Relaxed point defects in SiS2 (I-42d)

Each is one defect in a periodic cell, named by the atoms that it adds and removes. Nearby atoms may have rearranged, and its site needn't be the most stable one. Unless it was free, the lattice is the bulk crystal's, which may come from another functional.

P in place of one S atom (PS31Si16, charge +1), loosely relaxed in r2SCAN:
48
Lattice="-11.1031 0 0 0 -11.1031 0 -5.5515 -5.5515 8.7005" pbc="T T T"
Si -5.578 -11.081 0.009
P -10.172 -9.107 0.778
S -0.715 -7.557 0.82
S -4.36 -9.726 1.13
S -6.781 -6.921 1.101
S -4.344 -4.167 1.072
S -6.782 -1.39 1.069
S -1.229 -1.342 1.095
S -9.874 -4.252 1.156
Si -11.116 -2.769 2.14
Si -5.561 -2.773 2.147
Si -5.571 -8.314 2.177
Si -11.014 -8.436 2.677
S -9.694 -12.667 3.19
S -4.178 -12.658 3.23
S -6.996 -9.52 3.242
S -4.153 -7.091 3.232
S -12.511 -3.982 3.209
S -6.928 -3.992 3.246
S -12.549 -9.576 3.492
S -9.744 -7.068 3.601
Si -8.332 -2.791 4.308
Si -2.789 -2.758 4.307
Si -2.863 -8.263 4.449
Si -8.256 -8.345 4.489
S -12.634 -12.475 5.341
S -9.586 -4.182 5.343
S -7.112 -12.534 5.429
S -4.004 -4.12 5.431
S -4.045 -9.677 5.496
S -7.066 -6.954 5.54
S -12.736 -6.9 5.517
S -9.472 -9.743 5.553
Si -13.795 -11.044 6.429
Si -8.411 -5.571 6.47
Si -8.319 -11.217 6.578
Si -13.908 -5.458 6.572
S -7.079 -15.423 7.526
S -15.127 -12.303 7.487
S -12.492 -15.376 7.64
S -12.428 -9.878 7.564
S -9.777 -6.751 7.592
S -9.729 -12.389 7.653
S -15.265 -6.625 7.744
S -6.961 -10.065 7.797
Si -16.482 -11.174 8.64
Si -5.681 -16.543 8.663
Si -11.1 -11.115 8.698

P in place of one S atom (PS63Si32, charge -1), relaxed in r2SCAN:
96
Lattice="0 -11.1031 -8.7005 -11.1031 0 -8.7005 11.1031 0 -8.7005" pbc="T T T"
S -1.389 -9.51 -22.852
Si -2.762 -8.338 -21.766
S 1.578 -9.72 -20.663
S -1.572 -6.937 -20.664
S -3.982 -9.704 -20.645
Si -2.778 -11.101 -19.581
Si 2.778 -11.1 -19.582
Si -2.775 -5.559 -19.577
S -6.912 -9.914 -18.525
S -1.382 -9.898 -18.492
S 4.164 -9.901 -18.481
S -4.165 -6.759 -18.482
S 1.385 -6.757 -18.494
S -1.393 -4.351 -18.485
Si -5.554 -5.557 -17.39
Si 0.005 -5.548 -17.399
Si -11.019 -11.049 -17.341
S -1.197 -1.425 -16.364
P -9.699 -9.714 -16.315
S -4.347 -9.715 -16.314
S 1.206 -9.715 -16.313
S 6.764 -9.715 -16.314
S -6.761 -6.943 -16.306
S -1.203 -6.945 -16.318
S 4.35 -6.942 -16.325
S -4.343 -4.167 -16.309
S 1.209 -4.177 -16.301
Si -11.02 -8.382 -15.287
Si -5.549 -8.326 -15.216
Si 0.002 -8.327 -15.223
Si 5.557 -8.325 -15.228
Si -5.547 -2.778 -15.22
Si -0.009 -2.758 -15.246
S -4.144 -7.115 -14.15
S 1.393 -1.565 -14.151
S -6.912 -9.515 -14.102
S -1.382 -9.534 -14.134
S 4.163 -9.53 -14.146
S -9.75 -7.099 -14.07
S 1.394 -7.122 -14.143
S 6.928 -7.123 -14.129
S -6.94 -3.988 -14.145
S -1.373 -3.978 -14.127
S 4.165 -3.978 -14.147
S -4.154 -1.573 -14.14
Si -8.342 -8.305 -13.059
Si -8.32 -2.773 -13.051
Si -2.766 -2.779 -13.051
Si 2.764 -2.776 -13.064
Si -2.777 -8.33 -13.045
Si 2.779 -8.33 -13.045
S -3.982 -9.727 -11.981
S 1.579 -9.709 -11.963
S -1.567 -6.947 -11.957
S 3.976 -6.927 -11.965
S -9.52 -4.163 -11.962
S -3.98 -4.163 -11.962
S 1.573 -4.163 -11.962
S 7.125 -4.163 -11.963
S -7.115 -1.374 -11.994
S -1.567 -1.381 -11.969
S 3.975 -1.399 -11.963
S -7.115 -6.952 -11.934
Si -2.763 -11.094 -10.86
Si -8.32 -5.554 -10.875
Si 2.764 -5.552 -10.862
Si -2.767 -5.549 -10.875
Si -8.342 -0.022 -10.866
S -9.748 -1.23 -9.856
S -1.39 -9.922 -9.775
S -4.156 -6.756 -9.787
S 1.395 -6.763 -9.774
S -1.372 -4.351 -9.8
S -6.94 -4.34 -9.78
S 4.166 -4.35 -9.78
S -4.144 -1.213 -9.775
S 1.395 -1.205 -9.783
S 6.927 -1.206 -9.797
Si -0.009 -5.571 -8.679
Si -5.546 -5.549 -8.706
Si -5.549 0 -8.71
Si 0.002 -0.001 -8.703
Si 5.557 -0.002 -8.697
S -1.198 -6.903 -7.562
S -4.342 -4.16 -7.617
S 1.209 -4.15 -7.625
S -6.762 -1.383 -7.618
S -1.203 -1.383 -7.608
S 4.35 -1.384 -7.599
Si -5.554 -2.77 -6.536
Si 0.004 -2.78 -6.527
S -1.393 -3.978 -5.441
S -4.165 -1.569 -5.444
S 1.384 -1.571 -5.433
Si -2.775 -2.769 -4.348
S -1.571 -1.391 -3.263

P in place of one S atom (PS63Si32, atomic moments summing to 0.4 μB), relaxed in r2SCAN:
96
Lattice="0 -11.1031 -8.7005 -11.1031 0 -8.7005 11.1031 0 -8.7005" pbc="T T T"
Si 0.021 -8.316 -23.898
S -1.391 -9.526 -22.83
Si -2.78 -8.332 -21.742
S -3.991 -9.717 -20.655
S 1.576 -9.704 -20.657
S -1.578 -6.942 -20.653
Si 2.773 -11.099 -19.572
S -6.952 -9.915 -18.51
S -1.398 -9.899 -18.483
S 4.163 -9.898 -18.484
S -4.171 -6.761 -18.491
S 1.392 -6.756 -18.487
S -1.393 -4.347 -18.487
Si -0.001 -5.553 -17.404
P -9.754 -9.754 -16.284
S -4.359 -9.713 -16.318
S 1.202 -9.715 -16.316
S 6.762 -9.715 -16.317
S -6.765 -6.94 -16.314
S -1.208 -6.938 -16.315
S 4.35 -6.937 -16.313
S -4.343 -4.165 -16.325
S 1.204 -4.17 -16.311
S -1.207 -1.41 -16.334
Si -5.555 -8.321 -15.222
Si -0.003 -8.327 -15.228
Si 5.557 -8.327 -15.229
Si -0.011 -2.784 -15.235
Si 5.544 -2.775 -15.228
S -4.158 -7.112 -14.15
S -6.939 -3.995 -14.156
S -6.93 -9.514 -14.107
S -1.394 -9.532 -14.144
S 4.165 -9.534 -14.149
S -9.734 -7.08 -14.068
S 1.388 -7.122 -14.145
S 6.939 -7.123 -14.135
S -1.39 -3.988 -14.135
S 4.157 -3.983 -14.141
S -4.162 -1.575 -14.147
S 1.372 -1.567 -14.138
Si -2.779 -8.323 -13.057
Si 2.776 -8.331 -13.061
Si -2.778 -2.777 -13.052
Si 2.777 -2.771 -13.053
Si 8.32 -2.78 -13.058
Si -8.324 -8.297 -13.029
S -3.987 -9.71 -11.973
S 1.576 -9.723 -11.978
S -1.573 -6.938 -11.967
S 3.981 -6.944 -11.97
S -9.521 -4.164 -11.967
S -3.984 -4.164 -11.963
S 1.575 -4.166 -11.964
S 7.116 -4.166 -11.965
S -7.107 -1.388 -11.998
S -1.578 -1.388 -11.961
S 3.977 -1.383 -11.965
S -7.103 -6.935 -11.933
Si -2.778 -11.1 -10.891
Si -2.776 -5.551 -10.876
Si 2.78 -5.56 -10.878
Si 8.321 -5.552 -10.873
Si -8.32 -5.544 -10.866
Si -2.785 -0.002 -10.871
S -9.748 -1.255 -9.88
S -1.386 -9.909 -9.8
S -4.162 -6.754 -9.784
S 1.38 -6.767 -9.792
S -6.94 -4.333 -9.774
S -1.387 -4.346 -9.789
S 4.16 -4.349 -9.79
S -4.171 -1.212 -9.784
S 1.385 -1.205 -9.788
S 6.938 -1.205 -9.8
Si -0.004 -5.554 -8.696
Si 5.548 -5.555 -8.701
Si -5.55 -5.546 -8.699
Si -5.562 -0.002 -8.704
Si -0.005 -0.001 -8.7
Si 5.557 -0.001 -8.703
S -1.195 -6.943 -7.61
S -4.345 -4.161 -7.607
S 1.206 -4.162 -7.62
S -6.768 -1.387 -7.613
S -1.209 -1.389 -7.612
S 4.35 -1.39 -7.618
Si -0.002 -2.779 -6.527
Si 5.553 -2.782 -6.533
S -1.394 -3.986 -5.445
S -4.173 -1.571 -5.438
S 1.391 -1.575 -5.445
Si 2.784 -2.783 -4.365
S -1.578 -1.389 -3.279
Si 2.77 -0.031 -2.201
Si 0.012 -0.03 -0.034
